Relaxed surfaces of Mo3Ga (Pm-3n)

Miller indices refer to the conventional cell with roughly a = 4.9 Å. A slab's termination, or an adsorbate's site, needn't be the most stable one. Unless it was free, the lattice is the bulk crystal's, which may come from another functional.

A (100) slab (8 Ga and 24 Mo atoms), relaxed in RPBE:
32
Lattice="7.0569 0 0 0 7.0569 0 0 0 24.5599" pbc="T T F"
Mo 1.764 1.764 7.5
Ga 3.626 3.626 8.346
Ga 6.959 6.959 8.346
Mo 4.363 0.96 8.701
Mo 6.222 2.568 8.701
Mo 0.96 4.363 8.701
Mo 2.568 6.222 8.701
Mo 5.293 5.293 9.659
Mo 1.764 1.764 9.787
Mo 6.202 0.894 11.014
Mo 4.383 2.634 11.014
Mo 2.634 4.383 11.014
Mo 0.894 6.202 11.014
Ga 7.05 3.535 11.092
Ga 3.535 7.05 11.092
Mo 5.293 5.293 12.179
Mo 1.764 1.764 12.381
Ga 0.007 0.007 13.468
Mo 4.423 0.855 13.546
Mo 6.162 2.674 13.546
Ga 3.522 3.522 13.468
Mo 0.855 4.423 13.546
Mo 2.674 6.162 13.546
Mo 5.293 5.293 14.772
Mo 1.764 1.764 14.901
Mo 6.097 0.835 15.858
Mo 4.489 2.693 15.858
Mo 2.693 4.489 15.858
Mo 0.835 6.097 15.858
Ga 3.431 0.097 16.214
Ga 0.097 3.431 16.214
Mo 5.293 5.293 17.06

A (100) slab with H added as an adsorbate (8 Ga, 1 H and 24 Mo atoms), relaxed in RPBE with the first 23 atoms held:
33
Lattice="7.0569 0 0 0 7.0569 0 0 0 24.5599" pbc="T T F"
Mo 1.764 1.764 6.25
Ga 3.626 3.626 7.096
Ga 6.959 6.959 7.096
Mo 4.363 0.96 7.451
Mo 6.222 2.568 7.451
Mo 0.96 4.363 7.451
Mo 2.568 6.222 7.451
Mo 5.293 5.293 8.409
Mo 1.764 1.764 8.537
Mo 6.202 0.894 9.764
Mo 4.383 2.634 9.764
Ga 7.05 3.535 9.842
Mo 2.634 4.383 9.764
Mo 0.894 6.202 9.764
Ga 3.535 7.05 9.842
Mo 5.293 5.293 10.929
Mo 1.764 1.764 11.131
Ga 0.007 0.007 12.218
Ga 3.522 3.522 12.218
Mo 4.423 0.855 12.296
Mo 6.162 2.674 12.296
Mo 0.855 4.423 12.296
Mo 2.674 6.162 12.296
Mo 5.298 5.298 13.524
Mo 1.76 1.76 13.655
Mo 6.109 0.835 14.622
Mo 4.501 2.664 14.625
Mo 2.664 4.501 14.625
Mo 0.835 6.109 14.622
Ga 3.442 0.096 14.948
Ga 0.096 3.442 14.948
Mo 5.246 5.246 15.812
H 3.846 3.846 16.132

A (100) slab with H added as an adsorbate (8 Ga, 1 H and 24 Mo atoms), relaxed in RPBE with the first 23 atoms held:
33
Lattice="7.0569 0 0 0 7.0569 0 0 0 24.5599" pbc="T T F"
Mo 1.764 1.764 6.25
Ga 3.626 3.626 7.096
Ga 6.959 6.959 7.096
Mo 4.363 0.96 7.451
Mo 6.222 2.568 7.451
Mo 0.96 4.363 7.451
Mo 2.568 6.222 7.451
Mo 5.293 5.293 8.409
Mo 1.764 1.764 8.537
Mo 6.202 0.894 9.764
Mo 4.383 2.634 9.764
Ga 7.05 3.535 9.842
Mo 2.634 4.383 9.764
Mo 0.894 6.202 9.764
Ga 3.535 7.05 9.842
Mo 5.293 5.293 10.929
Mo 1.764 1.764 11.131
Ga 0.007 0.007 12.218
Ga 3.522 3.522 12.218
Mo 4.423 0.855 12.296
Mo 6.162 2.674 12.296
Mo 0.855 4.423 12.296
Mo 2.674 6.162 12.296
Mo 5.293 5.293 13.52
Mo 1.765 1.765 13.645
Mo 6.087 0.826 14.647
Mo 4.498 2.702 14.647
Mo 2.698 4.48 14.616
Mo 0.832 6.105 14.615
Ga 3.414 0.06 14.917
Ga 0.114 3.468 14.916
Mo 5.302 5.3 15.82
H 5.295 1.765 16.109

A (100) slab with OH added as an adsorbate (8 Ga, 1 H, 24 Mo and 1 O atoms), relaxed in RPBE with the first 23 atoms held:
34
Lattice="7.0569 0 0 0 7.0569 0 0 0 24.5599" pbc="T T F"
Mo 1.764 1.764 6.25
Ga 3.626 3.626 7.096
Ga 6.959 6.959 7.096
Mo 4.363 0.96 7.451
Mo 6.222 2.568 7.451
Mo 0.96 4.363 7.451
Mo 2.568 6.222 7.451
Mo 5.293 5.293 8.409
Mo 1.764 1.764 8.537
Mo 6.202 0.894 9.764
Mo 4.383 2.634 9.764
Ga 7.05 3.535 9.842
Mo 2.634 4.383 9.764
Mo 0.894 6.202 9.764
Ga 3.535 7.05 9.842
Mo 5.293 5.293 10.929
Mo 1.764 1.764 11.131
Ga 0.007 0.007 12.218
Ga 3.522 3.522 12.218
Mo 4.423 0.855 12.296
Mo 6.162 2.674 12.296
Mo 0.855 4.423 12.296
Mo 2.674 6.162 12.296
Mo 5.294 5.296 13.529
Mo 1.756 1.757 13.653
Mo 6.065 0.889 14.641
Mo 4.477 2.703 14.619
Mo 2.701 4.478 14.619
Mo 0.887 6.067 14.642
Ga 3.434 0.087 14.92
Ga 0.085 3.437 14.916
Mo 5.271 5.276 15.822
O 6.8 6.804 16.407
H 0.127 0.141 17.205

A (100) slab with OH added as an adsorbate (8 Ga, 1 H, 24 Mo and 1 O atoms), relaxed in RPBE with the first 23 atoms held:
34
Lattice="7.0569 0 0 0 7.0569 0 0 0 24.5599" pbc="T T F"
Mo 1.764 1.764 6.25
Ga 3.626 3.626 7.096
Ga 6.959 6.959 7.096
Mo 4.363 0.96 7.451
Mo 6.222 2.568 7.451
Mo 0.96 4.363 7.451
Mo 2.568 6.222 7.451
Mo 5.293 5.293 8.409
Mo 1.764 1.764 8.537
Mo 6.202 0.894 9.764
Mo 4.383 2.634 9.764
Ga 7.05 3.535 9.842
Mo 2.634 4.383 9.764
Mo 0.894 6.202 9.764
Ga 3.535 7.05 9.842
Mo 5.293 5.293 10.929
Mo 1.764 1.764 11.131
Ga 0.007 0.007 12.218
Ga 3.522 3.522 12.218
Mo 4.423 0.855 12.296
Mo 6.162 2.674 12.296
Mo 0.855 4.423 12.296
Mo 2.674 6.162 12.296
Mo 5.3 5.288 13.482
Mo 1.763 1.762 13.647
Mo 6.1 0.827 14.608
Mo 4.492 2.693 14.607
Mo 2.709 4.479 14.61
Mo 0.832 6.084 14.608
Ga 3.464 0.06 14.921
Ga 0.063 3.46 14.927
Mo 5.321 5.317 15.939
O 5.127 5.768 17.791
H 4.792 6.515 18.309
